Relaxed surfaces of RuAl (Pm-3m)

Miller indices refer to the conventional cell with roughly a = 3.0 Å. A slab's termination, or an adsorbate's site, needn't be the most stable one. Unless it was free, the lattice is the bulk crystal's, which may come from another functional.

A (110) slab with Cl added as an adsorbate (Al16ClRu16), relaxed in RPBE with the first 16 atoms held:
33
Lattice="6.0424 4.2726 0 -6.0424 4.2726 0 0 0 20.8289" pbc="T T F"
Ru 0 0 5.982
Al -1.511 2.136 5.983
Al 1.511 2.136 5.983
Ru -3.021 4.273 5.982
Ru 0 4.273 5.982
Ru 3.021 4.273 5.982
Al -1.511 6.409 5.983
Al 1.511 6.409 5.983
Ru -3.021 2.136 8.112
Ru 0 2.136 8.112
Ru 3.021 2.136 8.112
Al -4.532 4.273 8.1
Al -1.511 4.273 8.1
Al 1.511 4.273 8.1
Al 4.532 4.273 8.1
Ru 0 6.409 8.112
Ru -0.002 0.013 10.211
Al -1.509 2.136 10.224
Ru -3.019 4.286 10.211
Ru -0.002 4.259 10.211
Ru 3.024 4.259 10.211
Al -1.512 6.409 10.224
Al 1.511 6.409 10.224
Al 1.511 2.136 10.296
Ru -2.981 2.136 12.329
Al -4.532 4.208 12.287
Al -1.511 4.273 12.336
Al 1.511 4.337 12.287
Al 4.532 4.273 12.336
Ru -0.04 6.409 12.329
Ru 0.013 2.136 12.472
Ru 3.009 2.136 12.472
Cl 1.511 2.136 14.408

A (110) slab with Cl added as an adsorbate (Al16ClRu16), relaxed in RPBE with the first 16 atoms held:
33
Lattice="6.0424 4.2726 0 -6.0424 4.2726 0 0 0 20.8289" pbc="T T F"
Ru 0 0 5.982
Al -1.511 2.136 5.983
Al 1.511 2.136 5.983
Ru -3.021 4.273 5.982
Ru 0 4.273 5.982
Ru 3.021 4.273 5.982
Al -1.511 6.409 5.983
Al 1.511 6.409 5.983
Ru -3.021 2.136 8.112
Ru 0 2.136 8.112
Ru 3.021 2.136 8.112
Al -4.532 4.273 8.1
Al -1.511 4.273 8.1
Al 1.511 4.273 8.1
Al 4.532 4.273 8.1
Ru 0 6.409 8.112
Ru 0.012 0.011 10.223
Al -1.502 2.144 10.221
Ru -3.033 4.284 10.223
Ru -0.007 4.273 10.21
Ru 3.029 4.273 10.21
Al -1.519 6.417 10.221
Al 1.511 6.409 10.223
Al 1.511 2.153 10.275
Ru -2.986 2.12 12.329
Al -4.532 4.186 12.337
Al -1.519 4.258 12.333
Al 1.511 4.319 12.299
Al 4.54 4.258 12.333
Ru -0.035 6.392 12.329
Ru 0 2.161 12.423
Ru 3.021 2.161 12.423
Cl 1.511 1.469 14.313

A (110) slab with Cl added as an adsorbate (Al16ClRu16), relaxed in RPBE with the first 16 atoms held:
33
Lattice="6.0424 4.2726 0 -6.0424 4.2726 0 0 0 20.8289" pbc="T T F"
Ru 0 0 5.982
Al -1.511 2.136 5.983
Al 1.511 2.136 5.983
Ru -3.021 4.273 5.982
Ru 0 4.273 5.982
Ru 3.021 4.273 5.982
Al -1.511 6.409 5.983
Al 1.511 6.409 5.983
Ru -3.021 2.136 8.112
Ru 0 2.136 8.112
Ru 3.021 2.136 8.112
Al -4.532 4.273 8.1
Al -1.511 4.273 8.1
Al 1.511 4.273 8.1
Al 4.532 4.273 8.1
Ru 0 6.409 8.112
Al -1.51 2.133 10.219
Al 1.51 2.133 10.219
Ru -3.02 4.266 10.204
Ru 0 4.263 10.228
Ru 3.02 4.266 10.204
Al -1.499 6.394 10.238
Al 1.499 6.394 10.238
Ru 0 8.542 10.253
Ru -2.996 2.154 12.321
Ru 0 2.211 12.332
Ru 2.996 2.154 12.321
Al -4.51 4.291 12.334
Al -1.531 4.312 12.332
Al 1.531 4.312 12.332
Al 4.51 4.291 12.334
Ru 0 6.385 12.379
Cl 0 8.106 14.312

A (110) slab with Cl added as an adsorbate (Al16ClRu16), relaxed in RPBE with the first 16 atoms held:
33
Lattice="6.0424 4.2726 0 -6.0424 4.2726 0 0 0 20.8289" pbc="T T F"
Ru 0 0 5.982
Al -1.511 2.136 5.983
Al 1.511 2.136 5.983
Ru -3.021 4.273 5.982
Ru 0 4.273 5.982
Ru 3.021 4.273 5.982
Al -1.511 6.409 5.983
Al 1.511 6.409 5.983
Ru -3.021 2.136 8.112
Ru 0 2.136 8.112
Ru 3.021 2.136 8.112
Al -4.532 4.273 8.1
Al -1.511 4.273 8.1
Al 1.511 4.273 8.1
Al 4.532 4.273 8.1
Ru 0 6.409 8.112
Ru 0 0.008 10.216
Ru -3.021 4.271 10.213
Ru 0 4.26 10.217
Ru 3.021 4.271 10.213
Al -1.505 6.407 10.226
Al 1.505 6.407 10.226
Al -1.491 2.134 10.251
Al 1.491 2.134 10.251
Al -4.535 4.279 12.321
Al -1.508 4.279 12.321
Al 1.508 4.279 12.321
Al 4.535 4.279 12.321
Ru -3.009 6.413 12.324
Ru 0 6.416 12.345
Ru 3.009 6.413 12.324
Ru 0 2.14 12.524
Cl 0 2.248 14.843
